Relaxed structures from a DFT study of an uncharged 180° domain wall in an NbOI2-type monolayer of NbOBr2

They can include metastable forms, forms that only their symmetry keeps from distorting, and reference structures, such as a clean host or a free molecule. Many lattices were held, and may come from another functional.

A free-standing sheet (8 Br, 4 Nb and 4 O atoms), relaxed in r2SCAN+rVV10:
16
Lattice="3.8692 0 0 0 13.9976 0 0 0 19" pbc="T T F"
Br 0.049 0 7.393
Br 0.049 6.999 7.393
Br 3.862 3.499 7.725
Br 0.105 10.498 7.725
Nb 0.142 1.498 9.5
O 1.97 1.533 9.5
Nb 0.142 5.5 9.5
O 1.97 5.466 9.5
O 1.997 8.532 9.5
Nb 3.826 8.497 9.5
O 1.997 12.464 9.5
Nb 3.826 12.499 9.5
Br 3.862 3.499 11.275
Br 0.105 10.498 11.275
Br 0.049 0 11.607
Br 0.049 6.999 11.607

A free-standing sheet (16 Br, 8 Nb and 8 O atoms), relaxed in r2SCAN+rVV10:
32
Lattice="3.8692 0 0 0 27.9952 0 0 0 19" pbc="T T F"
Br 0.049 0 7.393
Br 0.016 6.999 7.397
Br 0.049 13.998 7.393
Br 0.083 20.996 7.397
Br 3.862 3.498 7.723
Br 3.862 10.499 7.723
Br 0.106 17.496 7.723
Br 0.106 24.497 7.723
Nb 0.142 1.499 9.5
O 1.97 1.533 9.5
Nb 0.143 5.499 9.5
O 1.967 5.453 9.5
Nb 0.143 8.499 9.5
O 1.967 8.544 9.5
Nb 0.142 12.499 9.5
O 1.97 12.464 9.5
O 1.998 15.531 9.5
Nb 3.826 15.496 9.5
O 2 19.451 9.5
Nb 3.825 19.496 9.5
O 2 22.542 9.5
Nb 3.825 22.496 9.5
O 1.998 26.462 9.5
Nb 3.826 26.497 9.5
Br 3.862 3.498 11.277
Br 3.862 10.499 11.277
Br 0.106 17.496 11.277
Br 0.106 24.497 11.277
Br 0.049 0 11.607
Br 0.016 6.999 11.603
Br 0.049 13.998 11.607
Br 0.083 20.996 11.603

A free-standing sheet (16 Br, 8 Nb and 8 O atoms), relaxed in r2SCAN+rVV10:
32
Lattice="3.8692 0 0 0 27.9952 0 0 0 19" pbc="T T F"
Br 0.018 0 7.397
Br 0.018 6.999 7.397
Br 0.018 13.998 7.397
Br 0.018 20.996 7.397
Br 3.865 3.499 7.722
Br 3.865 10.498 7.722
Br 3.865 17.497 7.722
Br 3.865 24.496 7.722
Nb 0.147 1.5 9.5
O 1.971 1.546 9.5
Nb 0.147 5.499 9.5
O 1.971 5.453 9.5
Nb 0.147 8.499 9.5
O 1.971 8.545 9.5
Nb 0.147 12.497 9.5
O 1.971 12.452 9.5
Nb 0.147 15.498 9.5
O 1.971 15.543 9.5
Nb 0.147 19.496 9.5
O 1.971 19.451 9.5
Nb 0.147 22.497 9.5
O 1.971 22.542 9.5
O 1.971 26.449 9.5
Nb 0.147 26.495 9.5
Br 3.865 3.499 11.278
Br 3.865 10.498 11.278
Br 3.865 17.497 11.278
Br 3.865 24.496 11.278
Br 0.018 0 11.603
Br 0.018 6.999 11.603
Br 0.018 13.998 11.603
Br 0.018 20.996 11.603

A free-standing sheet (16 Br, 8 Nb and 8 O atoms), relaxed in r2SCAN+rVV10:
32
Lattice="3.8692 0 0 0 27.9952 0 0 0 19" pbc="T T F"
Br 0.028 0 7.397
Br 0.071 6.999 7.397
Br 0.071 13.998 7.397
Br 0.028 20.996 7.397
Br 0.049 3.499 7.721
Br 0.047 10.498 7.722
Br 0.049 17.497 7.721
Br 0.052 24.496 7.722
O 1.948 1.546 9.5
Nb 3.773 1.5 9.5
Nb 0.195 5.499 9.5
O 2.02 5.453 9.5
Nb 0.198 8.499 9.5
O 2.022 8.544 9.5
Nb 0.198 12.498 9.5
O 2.022 12.452 9.5
Nb 0.195 15.498 9.5
O 2.02 15.543 9.5
O 1.948 19.451 9.5
Nb 3.773 19.496 9.5
O 1.946 22.542 9.5
Nb 3.77 22.496 9.5
O 1.946 26.45 9.5
Nb 3.77 26.495 9.5
Br 0.049 3.499 11.279
Br 0.047 10.498 11.278
Br 0.049 17.497 11.279
Br 0.052 24.496 11.278
Br 0.028 0 11.603
Br 0.071 6.999 11.603
Br 0.071 13.998 11.603
Br 0.028 20.996 11.603

A free-standing sheet (8 Br, 4 Nb and 4 O atoms), relaxed in PBEsol:
16
Lattice="3.8636 0 0 0 13.9311 0 0 0 19" pbc="T T F"
Br 0.049 0 7.414
Br 0.049 6.966 7.414
Br 3.861 3.483 7.738
Br 0.1 10.448 7.738
Nb 0.137 1.498 9.5
O 1.974 1.534 9.5
O 1.974 5.431 9.5
Nb 0.137 5.468 9.5
O 1.988 8.5 9.5
Nb 3.825 8.463 9.5
O 1.988 12.397 9.5
Nb 3.825 12.433 9.5
Br 3.861 3.483 11.262
Br 0.1 10.448 11.262
Br 0.049 0 11.586
Br 0.049 6.966 11.586

A free-standing sheet (16 Br, 8 Nb and 8 O atoms), relaxed in PBEsol:
32
Lattice="3.8636 0 0 0 27.8623 0 0 0 19" pbc="T T F"
Br 0.049 0 7.414
Br 0.021 6.966 7.417
Br 0.049 13.931 7.414
Br 0.077 20.897 7.417
Br 3.861 3.482 7.737
Br 3.861 10.449 7.737
Br 0.101 17.413 7.737
Br 0.101 24.38 7.737
Nb 0.137 1.498 9.5
O 1.974 1.534 9.5
O 1.973 5.419 9.5
Nb 0.141 5.466 9.5
Nb 0.141 8.465 9.5
O 1.973 8.512 9.5
Nb 0.137 12.433 9.5
O 1.974 12.397 9.5
Nb 3.825 15.429 9.5
O 1.988 15.466 9.5
O 1.989 19.35 9.5
Nb 3.821 19.397 9.5
O 1.989 22.443 9.5
Nb 3.821 22.396 9.5
O 1.988 26.328 9.5
Nb 3.825 26.364 9.5
Br 3.861 3.482 11.263
Br 3.861 10.449 11.263
Br 0.101 17.413 11.263
Br 0.101 24.38 11.263
Br 0.049 0 11.586
Br 0.021 6.966 11.583
Br 0.049 13.931 11.586
Br 0.077 20.897 11.583

A free-standing sheet (16 Br, 8 Nb and 8 O atoms), relaxed in PBEsol:
32
Lattice="3.8636 0 0 0 27.8623 0 0 0 19" pbc="T T F"
Br 0.02 0 7.417
Br 0.02 6.966 7.417
Br 0.02 13.931 7.417
Br 0.02 20.897 7.417
Br 3.86 3.483 7.736
Br 3.86 10.448 7.736
Br 3.86 17.414 7.736
Br 3.86 24.379 7.736
Nb 0.14 1.499 9.5
O 1.972 1.546 9.5
O 1.972 5.419 9.5
Nb 0.14 5.466 9.5
Nb 0.14 8.465 9.5
O 1.972 8.512 9.5
Nb 0.14 12.432 9.5
O 1.972 12.385 9.5
Nb 0.14 15.431 9.5
O 1.972 15.477 9.5
Nb 0.14 19.397 9.5
O 1.972 19.35 9.5
Nb 0.14 22.396 9.5
O 1.972 22.443 9.5
O 1.972 26.316 9.5
Nb 0.14 26.363 9.5
Br 3.86 3.483 11.264
Br 3.86 10.448 11.264
Br 3.86 17.414 11.264
Br 3.86 24.379 11.264
Br 0.02 0 11.583
Br 0.02 6.966 11.583
Br 0.02 13.931 11.583
Br 0.02 20.897 11.583

A free-standing sheet (16 Br, 8 Nb and 8 O atoms), relaxed in PBEsol:
32
Lattice="3.8636 0 0 0 27.8623 0 0 0 19" pbc="T T F"
Br 0.029 0 7.417
Br 0.069 6.966 7.417
Br 0.069 13.931 7.417
Br 0.029 20.897 7.417
Br 0.049 3.483 7.735
Br 0.045 10.448 7.735
Br 0.049 17.414 7.735
Br 0.053 24.379 7.735
O 1.943 1.546 9.5
Nb 3.777 1.499 9.5
O 2.019 5.42 9.5
Nb 0.185 5.466 9.5
Nb 0.188 8.465 9.5
O 2.02 8.512 9.5
Nb 0.188 12.432 9.5
O 2.02 12.385 9.5
Nb 0.185 15.43 9.5
O 2.019 15.477 9.5
O 1.943 19.351 9.5
Nb 3.777 19.398 9.5
O 1.942 22.443 9.5
Nb 3.774 22.396 9.5
O 1.942 26.316 9.5
Nb 3.774 26.363 9.5
Br 0.049 3.483 11.265
Br 0.045 10.448 11.265
Br 0.049 17.414 11.265
Br 0.053 24.379 11.265
Br 0.029 0 11.583
Br 0.069 6.966 11.583
Br 0.069 13.931 11.583
Br 0.029 20.897 11.583
